Relaxed structures: I-42d CuInSe2(110) on P4mm BaTiO3(110)

1 cell of CuInSe2(110) on 2 of BaTiO3(110), with [1-11] along [1-11]; the film is strained by −1.3% and −3.2% in the plane and +2.4% along its normal. The learned potential PET-MAD placed the film on the substrate, for up to three pairs of terminations. DFT then relaxed up to 6 Å on each side of the interface, with the rest of the substrate held and the rest of the film rigid, and the same atoms of each slab alone.

The interface (14 Ba, 11 Cu, 11 In, 42 O, 22 Se and 14 Ti atoms), relaxed in r2SCAN+rVV10:
114
Lattice="4.0379 5.6231 0 -4.0379 5.6231 0 0 0 56" pbc="T T F"
O -2.065 7.019 6.839
O 1.973 7.019 6.839
Ba -0.002 5.618 7.861
Ba -0.002 11.241 7.861
O -0.074 2.929 8.022
O -0.074 8.552 8.022
Ti -1.979 8.215 8.103
Ti 2.059 8.215 8.103
O -2.082 4.353 9.346
O 1.956 4.353 9.346
O -2.053 7.079 9.51
O 1.985 7.079 9.51
Ti -1.935 5.542 10.816
Ti 2.103 5.542 10.816
O -0.091 5.612 10.814
O 3.947 5.612 10.814
Ba 0.016 2.79 10.859
Ba 0.016 8.413 10.859
O -2.063 4.217 12.242
O 1.974 4.217 12.242
O -2.064 7.029 12.242
O 1.974 7.029 12.242
Ti -1.951 2.812 13.648
O -0.085 2.812 13.648
Ba -4.025 5.623 13.648
Ba 0.013 5.623 13.648
Ti -1.951 8.435 13.648
O -0.085 8.435 13.648
O -2.063 4.217 15.053
O 1.974 4.217 15.053
O -2.064 7.029 15.053
O 1.974 7.029 15.053
Ba 0.013 2.812 16.459
Ti -1.951 5.623 16.459
O -0.085 5.623 16.459
Ti 2.087 5.623 16.459
O 3.953 5.623 16.459
Ba 0.013 8.435 16.459
O -2.063 4.217 17.865
O 1.974 4.217 17.865
O -2.064 7.029 17.865
O 1.974 7.029 17.865
Ti -1.951 2.812 19.271
O -0.085 2.812 19.271
Ba -4.025 5.623 19.271
Ba 0.013 5.623 19.271
Ti -1.951 8.435 19.271
O -0.085 8.435 19.271
O -2.06 4.241 20.725
O 1.978 4.236 20.717
O -2.068 7.057 20.668
O 1.967 7.068 20.671
Ba 0.019 2.833 22.049
Ti -1.936 5.613 22.093
Ti 2.107 5.581 22.099
O -0.102 5.66 22.106
O 3.942 5.657 22.099
Ba 0.011 8.456 22.05
O -2.067 7.122 23.417
O 1.981 7.116 23.449
O -2.095 4.403 23.628
O 1.941 4.411 23.592
Ti -1.954 2.755 24.721
O -0.102 2.941 24.789
Ti -1.945 8.335 24.781
O -0.089 8.56 24.764
Ba -0.013 0.105 25.131
Ba 0.008 5.723 25.102
O -2.073 7.159 26.129
O 1.914 7.295 26.219
Cu -2.101 8.245 27.784
Se -0.062 4.011 27.895
Se -0.294 9.794 27.955
In 1.746 8.287 28.082
Se -2.285 6.881 29.828
Cu -0.116 11.007 29.978
In -0.171 5.404 30.064
Se 1.999 6.816 30.185
Se -0.032 9.685 31.976
In -2.164 8.206 32.067
Cu 1.85 8.231 32.102
Se -0.276 4.029 32.263
Se 1.742 6.867 34.067
Cu -0.156 5.423 34.191
In 3.883 5.416 34.19
Se -2.053 6.868 34.316
Se -0.032 4.055 36.159
Cu 1.863 2.61 36.286
In 1.863 8.23 36.285
Se -0.278 9.68 36.409
Se -2.296 6.867 38.256
In -0.155 5.416 38.379
Cu 3.882 5.423 38.38
Se 1.985 6.868 38.505
Se -0.032 9.678 40.349
In 1.863 2.607 40.475
Cu 1.863 8.233 40.475
Se -0.278 4.057 40.598
Se 1.742 6.867 42.445
Cu -0.156 5.423 42.569
In 3.883 5.416 42.568
Se -2.053 6.868 42.694
Se -0.033 4.079 44.535
Cu 1.865 2.623 44.65
In 1.892 8.214 44.657
Se -0.252 9.673 44.808
Se -2.4 6.834 46.582
In -0.226 5.479 46.74
Se 2.017 6.795 46.823
Cu -0.163 10.783 46.976
In 2.018 3.125 48.25
Cu 1.839 8.679 48.198
Se -0.229 4.154 48.959
Se 0.05 9.815 49.136

The strained slab of I-42d CuInSe2(110) alone (11 Cu, 11 In and 22 Se atoms), relaxed in r2SCAN+rVV10:
44
Lattice="4.0379 5.6231 0 -4.0379 5.6231 0 0 0 34.56" pbc="T T F"
Se -0.368 9.806 6.516
Se -0.074 4.138 6.702
In 1.706 8.744 7.395
Cu 1.89 3.051 7.463
Cu -0.141 10.785 8.667
Se -2.32 6.797 8.841
In -0.079 5.471 8.92
Se 2.104 6.833 9.077
Se -0.047 9.675 10.846
In 1.844 2.596 11.01
Cu 1.87 8.238 11.009
Se -0.273 4.078 11.129
Se 1.747 6.865 12.969
Cu -0.151 5.421 13.093
In 3.888 5.414 13.092
Se -2.048 6.865 13.218
Se -0.027 4.053 15.062
Cu 1.869 2.607 15.188
In 1.869 8.227 15.188
Se -0.273 9.677 15.311
Se -2.291 6.865 17.159
In -0.15 5.414 17.281
Cu 3.887 5.421 17.282
Se 1.99 6.865 17.407
Se -0.027 9.676 19.251
In 1.869 2.604 19.377
Cu 1.869 8.23 19.377
Se -0.273 4.054 19.5
Se 1.747 6.865 21.348
Cu -0.151 5.421 21.471
In 3.888 5.414 21.47
Se -2.048 6.865 21.596
Se -0.028 4.077 23.437
Cu 1.87 2.621 23.552
In 1.897 8.211 23.559
Se -0.246 9.67 23.71
Se -2.395 6.832 25.484
In -0.221 5.476 25.642
Se 2.022 6.792 25.726
Cu -0.158 10.78 25.878
Cu -2.193 3.053 27.1
In 2.023 3.122 27.152
Se -0.223 4.151 27.861
Se 0.055 9.813 28.038
